Relaxed structures from a DFT study of the C54 TiSi2(001) / 6.8 O atoms per nm² / C54 TiSi2(001) junction

They can include metastable forms and reference structures, such as a clean host or a free molecule. Learned potentials proposed many of the starting structures, and made any amorphous part.

The stack (O4Si64Ti32), relaxed in r2SCAN under constraints:
100
Lattice="8.2279 0 0 -4.114 7.1682 0 0 0 35" pbc="T T F"
Ti 2.057 1.195 6.5
Si 4.834 1.195 6.5
Si 7.508 1.195 6.5
Ti -2.057 3.584 6.5
Si 0.72 3.584 6.5
Si 3.394 3.584 6.5
Si -3.394 5.973 6.5
Si -0.72 5.973 6.5
Ti 2.057 5.973 6.5
Ti 0 0 8.63
Si 2.777 0 8.63
Si 5.451 0 8.63
Si -1.337 2.389 8.63
Si 1.337 2.389 8.63
Ti 4.114 2.389 8.63
Ti 0 4.779 8.63
Si 2.777 4.779 8.63
Si 5.451 4.779 8.63
Si 0.725 1.201 10.764
Si 3.395 1.187 10.773
Ti 6.171 1.195 10.769
Si -0.734 3.584 10.783
Ti 2.053 3.593 10.758
Si 4.841 3.587 10.795
Ti -2.055 5.959 10.756
Si 0.732 5.974 10.79
Si 3.381 5.976 10.795
Si 1.321 0.005 12.832
Si 2.786 2.398 12.844
Si 6.878 0.013 12.93
Ti -0.008 2.377 12.916
Si 5.48 2.401 12.916
Si -1.342 4.764 12.915
Si 1.352 4.783 12.922
Ti 4.115 0.003 12.952
Ti 4.119 4.791 12.971
Ti 2.083 1.182 14.962
Si 4.81 1.292 15.048
Si 3.422 3.441 15.032
Si 0.795 3.495 15.02
Si -3.381 6.125 15.03
Si 7.589 1.087 15.121
Ti -1.954 3.535 15.14
Si -0.826 5.976 15.067
Ti 1.927 5.997 15.123
O 4.46 5.772 16.784
O 2.394 1.258 17.109
Si 0.752 2.057 17.122
O 1.925 5.275 17.137
Si 3.832 0.252 17.225
Ti 6.13 1.583 17.229
O -1.912 3.577 17.196
Si 3.4 4.424 17.169
Ti -0.097 4.68 17.195
Si 3.954 7.145 17.85
Ti 2.004 6.014 19.224
Ti 1.991 1.159 19.34
Si 4.666 1.331 19.339
Ti -2.063 3.648 19.252
Si -0.757 6.014 19.306
Si 0.766 3.497 19.356
Si 3.387 3.542 19.372
Si 7.202 1.362 19.576
Si -3.28 5.971 19.587
Ti 4.078 0.023 21.48
Ti -0.021 2.43 21.545
Si 2.737 2.385 21.538
Si 5.411 2.429 21.52
Si -1.348 4.796 21.511
Si 1.298 4.82 21.478
Ti 4.055 4.775 21.545
Si 2.724 7.148 21.529
Si 1.288 0.049 21.573
Si 3.351 1.207 23.649
Si 0.686 5.996 23.64
Si 0.681 1.222 23.682
Ti 6.128 1.215 23.657
Si -0.786 3.616 23.662
Ti 2.008 3.612 23.655
Si 4.802 3.598 23.665
Ti -2.101 5.989 23.659
Si 3.338 5.989 23.672
Si 2.731 0.023 25.803
Si 5.405 0.023 25.803
Ti 8.182 0.023 25.803
Si -1.383 2.412 25.803
Si 1.291 2.412 25.803
Ti 4.068 2.412 25.803
Ti -0.046 4.801 25.803
Si 2.731 4.801 25.803
Si 5.405 4.801 25.803
Ti 2.011 1.217 27.933
Si 4.788 1.217 27.933
Si 7.462 1.217 27.933
Si 0.674 3.607 27.933
Si 3.348 3.607 27.933
Ti 6.125 3.607 27.933
Si -3.44 5.996 27.933
Si -0.766 5.996 27.933
Ti 2.011 5.996 27.933

The stack (O4Si64Ti32), relaxed in r2SCAN under constraints:
100
Lattice="8.2279 0 0 -4.114 7.1682 0 0 0 35" pbc="T T F"
Ti 2.057 1.195 6.5
Si 4.834 1.195 6.5
Si 7.508 1.195 6.5
Ti -2.057 3.584 6.5
Si 0.72 3.584 6.5
Si 3.394 3.584 6.5
Si -3.394 5.973 6.5
Si -0.72 5.973 6.5
Ti 2.057 5.973 6.5
Ti 0 0 8.63
Si 2.777 0 8.63
Si 5.451 0 8.63
Si -1.337 2.389 8.63
Si 1.337 2.389 8.63
Ti 4.114 2.389 8.63
Ti 0 4.779 8.63
Si 2.777 4.779 8.63
Si 5.451 4.779 8.63
Si 0.713 1.204 10.749
Si 3.396 1.193 10.782
Ti 6.17 1.186 10.767
Si -0.741 3.591 10.768
Ti 2.048 3.597 10.779
Si 4.832 3.593 10.79
Ti -2.046 5.971 10.756
Si 0.743 5.967 10.803
Si 3.383 5.972 10.791
Si 1.325 0.05 12.818
Ti -0.022 2.386 12.882
Si 2.755 2.393 12.889
Si 5.44 2.376 12.891
Si -1.327 4.772 12.893
Si 2.779 7.128 12.937
Si 1.365 4.779 12.992
Ti 4.116 4.774 12.963
Ti -0.007 7.16 12.957
Ti 2.03 1.208 15.037
Si 7.521 1.187 15.019
Si 3.408 3.431 15.02
Si 0.626 3.499 15.025
Si -0.864 6 15.049
Si -3.407 6.173 14.967
Si 4.899 1.229 15.08
Ti 6.16 3.566 15.076
Ti 2.081 5.876 15.344
O 4.017 5.964 16.463
O 5.789 4.085 17.041
O 2.225 1.168 17.111
Ti 2.022 3.24 17.2
Ti -0.388 4.618 17.204
O 1.583 5.274 17.192
Si 3.46 0.035 17.344
Si -0.393 2.06 17.279
Si 4.219 4.557 17.373
Si 5.694 0.943 17.541
Ti 1.746 5.73 19.144
Ti 1.754 1.038 19.248
Ti 5.949 3.297 19.178
Si 7.379 0.729 19.344
Si 0.422 3.358 19.329
Si 3.206 3.351 19.43
Si -1.091 5.823 19.37
Si 4.554 5.756 19.406
Si 4.383 1.089 19.457
Ti -0.309 2.16 21.431
Si 1.056 4.579 21.444
Si 2.461 2.177 21.482
Si 5.184 2.197 21.489
Si -1.651 4.533 21.455
Ti 3.813 4.564 21.526
Ti -0.305 6.932 21.505
Si 2.445 6.912 21.48
Si -3.09 6.966 21.493
Si 0.416 0.981 23.61
Si 3.07 0.979 23.613
Ti 5.861 0.967 23.616
Si -1.027 3.356 23.595
Ti 1.754 3.373 23.613
Si 4.545 3.355 23.625
Ti -2.357 5.748 23.609
Si 0.427 5.738 23.612
Si 3.078 5.765 23.625
Si 1.03 2.169 25.759
Ti 3.807 2.169 25.759
Si 6.584 2.169 25.759
Ti -0.307 4.558 25.759
Si 2.47 4.558 25.759
Si 5.144 4.558 25.759
Si -1.644 6.947 25.759
Si 1.03 6.947 25.759
Ti 3.807 6.947 25.759
Ti 1.75 0.974 27.889
Si 4.527 0.974 27.889
Si 7.201 0.974 27.889
Si 0.413 3.363 27.889
Si 3.087 3.363 27.889
Ti 5.864 3.363 27.889
Si -1.027 5.753 27.889
Ti 1.75 5.753 27.889
Si 4.527 5.753 27.889

The stack (O4Si64Ti32), relaxed in r2SCAN under constraints:
100
Lattice="8.2279 0 0 -4.114 7.1682 0 0 0 35" pbc="T T F"
Ti 2.057 1.195 6.5
Si 4.834 1.195 6.5
Si 7.508 1.195 6.5
Ti -2.057 3.584 6.5
Si 0.72 3.584 6.5
Si 3.394 3.584 6.5
Si -3.394 5.973 6.5
Si -0.72 5.973 6.5
Ti 2.057 5.973 6.5
Ti 0 0 8.63
Si 2.777 0 8.63
Si 5.451 0 8.63
Si -1.337 2.389 8.63
Si 1.337 2.389 8.63
Ti 4.114 2.389 8.63
Ti 0 4.779 8.63
Si 2.777 4.779 8.63
Si 5.451 4.779 8.63
Si 0.713 1.204 10.748
Si 3.396 1.192 10.782
Ti 6.17 1.185 10.767
Si -0.742 3.591 10.767
Ti 2.046 3.596 10.779
Si 4.832 3.593 10.79
Ti -2.047 5.971 10.756
Si 0.743 5.967 10.804
Si 3.383 5.971 10.79
Si 1.325 0.05 12.818
Ti -0.021 2.386 12.882
Si 2.755 2.392 12.889
Si 5.44 2.375 12.892
Si -1.328 4.771 12.893
Si 2.779 7.126 12.938
Si 1.364 4.778 12.992
Ti 4.117 4.774 12.964
Ti -0.007 7.16 12.958
Ti 2.03 1.208 15.038
Si 7.522 1.187 15.019
Si 3.407 3.431 15.021
Si 0.625 3.499 15.025
Si -0.864 6.001 15.05
Si -3.407 6.173 14.966
Si 4.897 1.229 15.082
Ti 6.159 3.566 15.076
Ti 2.081 5.876 15.344
O 4.016 5.965 16.462
O 5.788 4.087 17.04
O 2.221 1.167 17.112
Ti 2.021 3.24 17.201
Ti -0.389 4.618 17.204
O 1.582 5.274 17.192
Si 3.458 0.035 17.342
Si -0.395 2.061 17.279
Si 4.217 4.558 17.372
Si 5.691 0.945 17.542
Ti 1.744 5.732 19.144
Ti 1.753 1.039 19.248
Ti 5.948 3.298 19.178
Si 7.378 0.729 19.343
Si 0.421 3.358 19.329
Si 3.205 3.352 19.43
Si -1.091 5.825 19.37
Si 4.554 5.756 19.406
Si 4.381 1.09 19.458
Ti -0.311 2.16 21.431
Si 1.055 4.58 21.444
Si 2.459 2.178 21.483
Si 5.182 2.198 21.489
Si -1.652 4.534 21.455
Ti 3.811 4.565 21.527
Ti -0.307 6.932 21.505
Si 2.443 6.913 21.48
Si -3.091 6.967 21.493
Si 0.416 0.982 23.61
Si 3.07 0.98 23.614
Ti 5.862 0.968 23.616
Si -1.027 3.357 23.595
Ti 1.755 3.374 23.614
Si 4.545 3.356 23.626
Ti -2.356 5.75 23.609
Si 0.427 5.739 23.613
Si 3.078 5.765 23.626
Si 1.031 2.168 25.759
Ti 3.808 2.168 25.759
Si 6.584 2.168 25.759
Ti -0.306 4.558 25.759
Si 2.471 4.558 25.759
Si 5.145 4.558 25.759
Si -1.643 6.947 25.759
Si 1.031 6.947 25.759
Ti 3.808 6.947 25.759
Ti 1.751 0.974 27.89
Si 4.528 0.974 27.89
Si 7.202 0.974 27.89
Si 0.414 3.363 27.89
Si 3.088 3.363 27.89
Ti 5.865 3.363 27.89
Si -1.026 5.752 27.89
Ti 1.751 5.752 27.89
Si 4.528 5.752 27.89

The stack (O4Si64Ti32), relaxed in r2SCAN under constraints:
100
Lattice="8.2279 0 0 -4.114 7.1682 0 0 0 35" pbc="T T F"
Ti 2.057 1.195 6.5
Si 4.834 1.195 6.5
Si 7.508 1.195 6.5
Ti -2.057 3.584 6.5
Si 0.72 3.584 6.5
Si 3.394 3.584 6.5
Si -3.394 5.973 6.5
Si -0.72 5.973 6.5
Ti 2.057 5.973 6.5
Ti 0 0 8.63
Si 2.777 0 8.63
Si 5.451 0 8.63
Si -1.337 2.389 8.63
Si 1.337 2.389 8.63
Ti 4.114 2.389 8.63
Ti 0 4.779 8.63
Si 2.777 4.779 8.63
Si 5.451 4.779 8.63
Si 0.708 1.211 10.767
Si 3.404 1.174 10.763
Ti 6.169 1.199 10.765
Si -0.733 3.588 10.802
Ti 2.056 3.591 10.753
Si 4.85 3.579 10.801
Ti -2.055 5.96 10.762
Si 0.731 5.975 10.784
Si 3.392 5.972 10.782
Si 1.342 0.042 12.825
Si 2.802 2.362 12.815
Si 6.878 0.007 12.905
Ti 0.006 2.39 12.948
Si 5.459 2.389 12.948
Si -1.344 4.766 12.948
Si 1.322 4.789 12.895
Ti 4.115 4.806 12.94
Ti 0.003 7.154 12.935
Si 7.529 1.09 15.046
Ti 2.104 1.222 15
Si 3.395 3.432 14.962
Si 0.86 3.588 15.036
Si -3.349 6.18 14.968
Si 4.767 1.196 15.064
Si -0.82 5.996 15.137
Ti 1.988 5.979 15.095
Ti -2.036 3.548 15.226
O 4.259 3.84 16.397
O 4.686 6.17 16.792
O 2.211 5.605 17.131
Si 3.651 0.198 17.209
Si 0.431 0.672 17.24
Ti 6.128 1.354 17.195
O -1.566 3.273 17.232
Ti -0.007 4.619 17.208
Si 1.775 2.601 17.293
Si 3.754 4.922 17.56
Ti 6.181 3.469 19.219
Si 4.727 1.158 19.303
Ti 2.005 5.82 19.291
Si -0.825 5.906 19.256
Si 7.471 0.925 19.354
Ti 2.007 1.068 19.389
Si 3.389 3.392 19.396
Si 0.749 3.471 19.391
Si 4.814 5.815 19.51
Ti -0.038 2.23 21.447
Ti -0.021 7.028 21.447
Si 2.764 2.238 21.525
Si 5.431 2.261 21.474
Si -1.371 4.641 21.467
Si 1.301 4.656 21.505
Si -2.816 7.035 21.548
Si 2.724 7.001 21.495
Ti 4.067 4.623 21.574
Si 3.36 1.039 23.622
Si 0.694 1.065 23.636
Ti 6.141 1.051 23.631
Si -0.759 3.44 23.604
Ti 2.031 3.444 23.639
Si 4.823 3.421 23.644
Ti -2.091 5.821 23.64
Si 0.685 5.836 23.616
Si 3.352 5.84 23.658
Si 1.307 2.244 25.777
Ti 4.084 2.244 25.777
Si 6.861 2.244 25.777
Ti -0.03 4.633 25.777
Si 2.747 4.633 25.777
Si 5.421 4.633 25.777
Si -1.367 7.022 25.777
Si 1.307 7.022 25.777
Ti 4.084 7.022 25.777
Ti 2.027 1.049 27.908
Si 4.804 1.049 27.908
Si 7.478 1.049 27.908
Si 0.69 3.438 27.908
Si 3.364 3.438 27.908
Ti 6.141 3.438 27.908
Si -0.75 5.828 27.908
Ti 2.027 5.828 27.908
Si 4.804 5.828 27.908

The stack (O4Si62Ti31), relaxed in r2SCAN under constraints:
97
Lattice="8.2279 0 0 -4.114 7.1682 0 0 0 35" pbc="T T F"
Ti 2.057 1.195 6.5
Si 4.834 1.195 6.5
Si 7.508 1.195 6.5
Ti -2.057 3.584 6.5
Si 0.72 3.584 6.5
Si 3.394 3.584 6.5
Si -3.394 5.973 6.5
Si -0.72 5.973 6.5
Ti 2.057 5.973 6.5
Ti 0 0 8.63
Si 2.777 0 8.63
Si 5.451 0 8.63
Si -1.337 2.389 8.63
Si 1.337 2.389 8.63
Ti 4.114 2.389 8.63
Ti 0 4.779 8.63
Si 2.777 4.779 8.63
Si 5.451 4.779 8.63
Si 0.736 1.182 10.772
Si 3.385 1.199 10.785
Ti 6.178 1.195 10.77
Si -0.738 3.594 10.77
Ti 2.06 3.583 10.776
Si 4.844 3.575 10.791
Ti -2.06 5.971 10.773
Si 0.728 5.981 10.78
Si 3.383 5.969 10.775
Ti 4.127 0.01 12.948
Ti -0.002 2.386 12.877
Si 2.795 2.384 12.915
Si 5.461 2.39 12.93
Si -1.341 4.765 12.915
Si 1.33 4.764 12.91
Ti 4.105 4.771 12.923
Si 2.732 7.143 12.9
Si -2.781 7.161 12.915
Si -0.558 0.999 14.909
Si 0.793 3.542 14.993
Si -0.756 5.99 15.024
Si 4.713 1.276 15.125
Si 3.481 3.516 15.09
Ti 2.052 5.888 15.094
Si 4.788 5.964 15.132
Ti 2.03 1.185 15.151
Ti -1.956 3.55 15.195
O 6.305 1.415 15.874
Si 3.655 0.257 17.133
O 2.112 1.046 17.128
O -1.753 3.781 17.128
Ti -0.027 4.759 17.112
Si 3.666 4.933 17.121
O 2.016 5.696 17.104
Ti -2.009 3.6 19.002
Ti 1.935 1.206 19.07
Si 4.77 1.263 19.091
Si 3.444 3.517 19.123
Ti 1.984 5.965 19.088
Si 4.724 6.008 19.115
Si 7.392 1.105 19.248
Si -0.816 6.014 19.211
Si 0.74 3.589 19.251
Si 1.242 0.01 21.31
Ti 4.045 0.037 21.292
Si 6.819 0.004 21.327
Ti -0.076 2.4 21.325
Si 2.723 2.409 21.31
Si 5.381 2.416 21.302
Si -1.406 4.789 21.309
Si 1.272 4.816 21.306
Ti 4.043 4.789 21.29
Si 0.66 1.208 23.449
Si 3.311 1.227 23.44
Si -0.805 3.615 23.445
Ti 1.983 3.611 23.442
Si 4.769 3.599 23.44
Ti -2.129 5.994 23.45
Si 0.649 6.006 23.445
Ti 6.1 1.217 23.451
Si 3.316 5.984 23.452
Si 2.705 0.025 25.592
Si 5.379 0.025 25.592
Ti 8.156 0.025 25.592
Si 1.265 2.415 25.592
Ti 4.042 2.415 25.592
Si 6.819 2.415 25.592
Ti -0.072 4.804 25.592
Si 2.705 4.804 25.592
Si 5.379 4.804 25.592
Ti 1.985 1.22 27.723
Si 4.762 1.22 27.723
Si 7.436 1.22 27.723
Si 0.648 3.609 27.723
Si 3.322 3.609 27.723
Ti 6.099 3.609 27.723
Si -0.792 5.999 27.723
Ti 1.985 5.999 27.723
Si 4.762 5.999 27.723

The stack (O4Si62Ti31), relaxed in r2SCAN under constraints:
97
Lattice="8.2279 0 0 -4.114 7.1682 0 0 0 35" pbc="T T F"
Ti 2.057 1.195 6.5
Si 4.834 1.195 6.5
Si 7.508 1.195 6.5
Ti -2.057 3.584 6.5
Si 0.72 3.584 6.5
Si 3.394 3.584 6.5
Si -3.394 5.973 6.5
Si -0.72 5.973 6.5
Ti 2.057 5.973 6.5
Ti 0 0 8.63
Si 2.777 0 8.63
Si 5.451 0 8.63
Si -1.337 2.389 8.63
Si 1.337 2.389 8.63
Ti 4.114 2.389 8.63
Ti 0 4.779 8.63
Si 2.777 4.779 8.63
Si 5.451 4.779 8.63
Si 0.729 1.187 10.773
Si 3.388 1.199 10.773
Ti 6.171 1.195 10.769
Si -0.736 3.594 10.779
Ti 2.052 3.587 10.773
Si 4.837 3.586 10.796
Ti -2.054 5.968 10.769
Si 0.726 5.981 10.775
Si 3.395 5.955 10.78
Si 1.327 0.008 12.884
Ti 4.122 0.012 12.925
Ti -0.022 2.37 12.896
Si 2.779 2.378 12.883
Si 5.45 2.399 12.915
Si -1.357 4.767 12.924
Si 1.34 4.78 12.904
Si 2.77 7.147 12.889
Ti 4.12 4.786 12.985
Si 7.468 1.055 14.977
Si 3.47 3.417 15.045
Si 0.787 3.555 14.954
Si -0.767 5.995 15.011
Ti 2.035 1.197 15.142
Si 4.844 1.232 15.11
Ti 1.959 5.971 15.083
Si -3.402 6.128 15.12
Ti -1.917 3.536 15.221
O 4.703 5.643 16.762
Si 3.803 0.269 17.115
O 2.268 1.076 17.117
O -1.627 3.594 17.131
Si 3.489 4.556 17.083
Ti 0.027 4.735 17.112
O 2.082 5.575 17.094
Ti -1.887 3.581 19.034
Ti 2.068 1.197 19.084
Si 4.877 1.234 19.098
Ti 2.098 5.955 19.123
Si 3.563 3.5 19.182
Si -0.691 5.999 19.206
Si 7.49 1.074 19.261
Si 0.862 3.574 19.264
Si -3.315 6.113 19.319
Ti 4.178 0.018 21.308
Ti 0.043 2.384 21.335
Si 2.844 2.369 21.35
Si 5.509 2.396 21.323
Si -1.287 4.785 21.331
Si 1.395 4.797 21.326
Ti 4.177 4.771 21.33
Si 1.407 0.018 21.385
Si 2.825 7.155 21.352
Si 0.785 1.204 23.482
Si 3.448 1.203 23.472
Ti 6.234 1.2 23.478
Si -0.674 3.598 23.468
Ti 2.117 3.592 23.467
Si 4.909 3.575 23.471
Ti -1.992 5.974 23.488
Si 0.786 5.99 23.47
Si 3.452 5.969 23.48
Ti 0.062 0.005 25.62
Si 2.838 0.005 25.62
Si 5.513 0.005 25.62
Si -1.275 2.395 25.62
Si 1.399 2.395 25.62
Ti 4.175 2.395 25.62
Si -2.715 4.784 25.62
Ti 0.062 4.784 25.62
Si 2.838 4.784 25.62
Si -0.658 1.2 27.751
Ti 2.119 1.2 27.751
Si 4.895 1.2 27.751
Ti -1.995 3.589 27.751
Si 0.781 3.589 27.751
Si 3.456 3.589 27.751
Si -3.332 5.979 27.751
Si -0.658 5.979 27.751
Ti 2.119 5.979 27.751

The stack (O4Si62Ti31), relaxed in r2SCAN under constraints:
97
Lattice="8.2279 0 0 -4.114 7.1682 0 0 0 35" pbc="T T F"
Ti 2.057 1.195 6.5
Si 4.834 1.195 6.5
Si 7.508 1.195 6.5
Ti -2.057 3.584 6.5
Si 0.72 3.584 6.5
Si 3.394 3.584 6.5
Si -3.394 5.973 6.5
Si -0.72 5.973 6.5
Ti 2.057 5.973 6.5
Ti 0 0 8.63
Si 2.777 0 8.63
Si 5.451 0 8.63
Si -1.337 2.389 8.63
Si 1.337 2.389 8.63
Ti 4.114 2.389 8.63
Ti 0 4.779 8.63
Si 2.777 4.779 8.63
Si 5.451 4.779 8.63
Si 0.729 1.192 10.784
Si 3.386 1.199 10.773
Ti 6.175 1.191 10.769
Si -0.715 3.571 10.8
Ti 2.064 3.58 10.769
Si 4.847 3.578 10.771
Ti -2.052 5.972 10.766
Si 0.729 5.97 10.77
Si 3.389 5.978 10.782
Si 1.321 0 12.895
Ti 4.14 0.017 12.907
Si 2.799 2.383 12.893
Si 5.462 2.41 12.909
Si -1.338 4.771 12.895
Si 1.34 4.758 12.894
Ti 4.126 4.774 12.911
Si 2.805 7.152 12.913
Ti -0.014 2.34 12.977
Si 0.822 3.56 14.966
Si -0.722 5.997 14.969
Ti 2.102 1.186 15.108
Si 4.952 1.235 15.078
Si 3.519 3.503 15.053
Ti 2.035 5.909 15.072
Si -3.459 6.053 15.068
Ti -1.975 3.648 15.168
Si 7.492 1.021 15.395
Si 3.84 0.272 17.051
O 2.311 1.08 17.052
O -0.547 1.199 17.052
O -1.703 3.74 17.051
Ti 0.035 4.784 17.051
Si 3.727 4.913 17.051
O 2.072 5.665 17.051
Si 7.495 1.017 18.709
Ti -1.972 3.643 18.934
Ti 2.106 1.181 18.996
Si 4.955 1.229 19.025
Si 3.522 3.5 19.05
Ti 2.039 5.904 19.031
Si -3.456 6.048 19.034
Si 0.825 3.556 19.135
Si -0.719 5.993 19.135
Ti -0.006 2.332 21.125
Ti 4.148 0.009 21.197
Si 2.807 2.376 21.21
Si 5.469 2.402 21.193
Si 1.348 4.75 21.209
Si -1.331 4.763 21.208
Ti 4.134 4.766 21.192
Si 2.812 7.144 21.19
Si -2.785 7.16 21.208
Si 0.736 1.183 23.319
Si 3.394 1.19 23.33
Ti 6.183 1.181 23.334
Si -0.707 3.562 23.303
Ti 2.072 3.571 23.334
Si 4.855 3.569 23.331
Ti -2.044 5.962 23.337
Si 0.737 5.961 23.332
Si 3.397 5.969 23.321
Si -1.325 2.377 25.472
Si 1.35 2.377 25.472
Ti 4.126 2.377 25.472
Ti 0.013 4.766 25.472
Si 2.789 4.766 25.472
Si 5.463 4.766 25.472
Ti -4.101 7.155 25.472
Si -1.325 7.155 25.472
Si 1.35 7.155 25.472
Ti 2.069 1.182 27.603
Si 4.846 1.182 27.603
Si 7.52 1.182 27.603
Ti -2.044 3.571 27.603
Si 0.732 3.571 27.603
Si 3.406 3.571 27.603
Si -3.381 5.961 27.603
Si -0.707 5.961 27.603
Ti 2.069 5.961 27.603

The stack (O4Si62Ti31), relaxed in r2SCAN under constraints:
97
Lattice="8.2279 0 0 -4.114 7.1682 0 0 0 35" pbc="T T F"
Ti 2.057 1.195 6.5
Si 4.834 1.195 6.5
Si 7.508 1.195 6.5
Ti -2.057 3.584 6.5
Si 0.72 3.584 6.5
Si 3.394 3.584 6.5
Si -3.394 5.973 6.5
Si -0.72 5.973 6.5
Ti 2.057 5.973 6.5
Ti 0 0 8.63
Si 2.777 0 8.63
Si 5.451 0 8.63
Si -1.337 2.389 8.63
Si 1.337 2.389 8.63
Ti 4.114 2.389 8.63
Ti 0 4.779 8.63
Si 2.777 4.779 8.63
Si 5.451 4.779 8.63
Si 0.733 1.184 10.781
Si 3.383 1.2 10.772
Ti 6.171 1.194 10.767
Si -0.736 3.591 10.779
Ti 2.05 3.588 10.772
Si 4.835 3.585 10.795
Ti -2.057 5.97 10.766
Si 0.721 5.984 10.773
Si 3.393 5.953 10.779
Ti 4.111 0.012 12.927
Ti -0.021 2.369 12.904
Si 2.775 2.379 12.88
Si 5.449 2.394 12.911
Si -1.352 4.774 12.912
Si 1.338 4.789 12.901
Si 2.763 7.143 12.885
Si -2.795 7.156 12.902
Ti 4.13 4.793 12.989
Si 0.787 3.568 14.948
Si 7.454 1.034 14.979
Si 3.496 3.442 15.043
Si -0.799 5.997 15.011
Ti 2.025 1.208 15.121
Si 4.836 1.231 15.113
Ti 1.97 5.964 15.079
Ti -1.923 3.534 15.183
Si -3.395 6.136 15.212
Si 3.768 0.272 17.087
O 2.241 1.098 17.087
O -1.693 3.598 17.087
Si 3.395 4.525 17.087
Ti -0.025 4.733 17.087
O 2.013 5.563 17.087
O 4.621 5.699 17.085
Ti -1.922 3.533 18.992
Si -3.395 6.136 18.964
Ti 2.025 1.207 19.054
Si 4.836 1.23 19.062
Si 3.495 3.443 19.132
Ti 1.971 5.963 19.095
Si 7.454 1.034 19.196
Si 0.788 3.568 19.226
Si -0.798 5.997 19.163
Ti 4.112 0.011 21.248
Ti 4.132 4.792 21.187
Ti -0.02 2.369 21.27
Si 2.777 2.378 21.295
Si 5.45 2.393 21.264
Si -1.35 4.773 21.263
Si 1.339 4.788 21.274
Si 2.765 7.142 21.289
Si -2.793 7.155 21.273
Si 0.734 1.183 23.394
Si 3.384 1.199 23.403
Ti 6.173 1.193 23.407
Si -0.735 3.59 23.396
Ti 2.051 3.587 23.402
Si 4.836 3.584 23.38
Ti -2.056 5.969 23.409
Si 0.722 5.984 23.401
Si 3.394 5.952 23.396
Si -1.335 2.388 25.544
Si 1.339 2.388 25.544
Ti 4.116 2.388 25.544
Ti 0.002 4.777 25.544
Si 2.779 4.777 25.544
Si 5.453 4.777 25.544
Ti -4.112 7.167 25.544
Si -1.335 7.167 25.544
Si 1.339 7.167 25.544
Ti 2.059 1.193 27.675
Si 4.836 1.193 27.675
Si 7.51 1.193 27.675
Ti -2.055 3.583 27.675
Si 0.722 3.583 27.675
Si 3.396 3.583 27.675
Si -3.392 5.972 27.675
Si -0.718 5.972 27.675
Ti 2.059 5.972 27.675

The stack (O4Si62Ti31), relaxed in r2SCAN under constraints:
97
Lattice="8.2279 0 0 -4.114 7.1682 0 0 0 35" pbc="T T F"
Ti 2.057 1.195 6.5
Si 4.834 1.195 6.5
Si 7.508 1.195 6.5
Ti -2.057 3.584 6.5
Si 0.72 3.584 6.5
Si 3.394 3.584 6.5
Si -3.394 5.973 6.5
Si -0.72 5.973 6.5
Ti 2.057 5.973 6.5
Ti 0 0 8.63
Si 2.777 0 8.63
Si 5.451 0 8.63
Si -1.337 2.389 8.63
Si 1.337 2.389 8.63
Ti 4.114 2.389 8.63
Ti 0 4.779 8.63
Si 2.777 4.779 8.63
Si 5.451 4.779 8.63
Si 0.727 1.187 10.78
Si 3.383 1.205 10.775
Ti 6.174 1.186 10.772
Si -0.726 3.588 10.78
Ti 2.055 3.591 10.782
Si 4.846 3.576 10.776
Ti -2.054 5.973 10.77
Si 0.731 5.976 10.776
Si 3.392 5.959 10.777
Ti 4.12 0.018 12.913
Ti -0.002 2.378 12.914
Si 2.808 2.391 12.909
Si 5.451 2.389 12.902
Si -1.323 4.785 12.899
Si 1.354 4.804 12.937
Ti 4.129 4.769 12.935
Si 2.774 7.138 12.911
Si -2.791 7.163 12.909
Si 7.448 1.083 14.995
Si 0.779 3.588 15.005
Si -0.777 6.031 14.996
Si 4.83 1.251 15.111
Si 3.499 3.499 15.104
Ti -1.962 3.577 15.101
Si -3.432 6.019 15.099
Ti 2.017 1.219 15.157
Ti 2.027 5.941 15.228
Si 3.747 0.301 17.101
O 2.224 1.1 17.096
O -1.994 3.826 17.091
Si 4.59 4.558 17.071
Ti -0.033 4.816 17.121
O 1.785 5.8 17.117
O -0.042 0.232 18.389
Ti 1.968 5.964 19.024
Ti 1.958 1.239 19.08
Si 4.727 1.309 19.096
Si 3.433 3.513 19.084
Ti -2.042 3.643 19.108
Si -3.4 5.98 19.123
Si 0.72 3.612 19.223
Si -0.803 6.055 19.223
Si 7.194 1.283 19.298
Si 6.816 0.005 21.318
Si 1.273 0.056 21.303
Ti 4.061 0.07 21.312
Ti -0.066 2.439 21.329
Si 2.739 2.438 21.306
Si 5.374 2.455 21.317
Si -1.392 4.837 21.314
Si 1.274 4.842 21.289
Ti 4.051 4.825 21.258
Si 0.662 1.235 23.443
Ti 6.108 1.24 23.445
Si 3.319 1.261 23.444
Si -0.801 3.644 23.443
Ti 1.987 3.641 23.441
Si 4.777 3.642 23.437
Ti -2.122 6.031 23.442
Si 0.665 6.026 23.444
Si 3.327 6.008 23.439
Si 2.711 0.054 25.587
Si 5.385 0.054 25.587
Ti 8.162 0.054 25.587
Si 1.271 2.443 25.587
Ti 4.048 2.443 25.587
Si 6.825 2.443 25.587
Ti -0.066 4.833 25.587
Si 2.711 4.833 25.587
Si 5.385 4.833 25.587
Ti 1.991 1.248 27.718
Si 4.768 1.248 27.718
Si 7.442 1.248 27.718
Si 0.654 3.638 27.718
Si 3.328 3.638 27.718
Ti 6.105 3.638 27.718
Si -0.786 6.027 27.718
Ti 1.991 6.027 27.718
Si 4.768 6.027 27.718
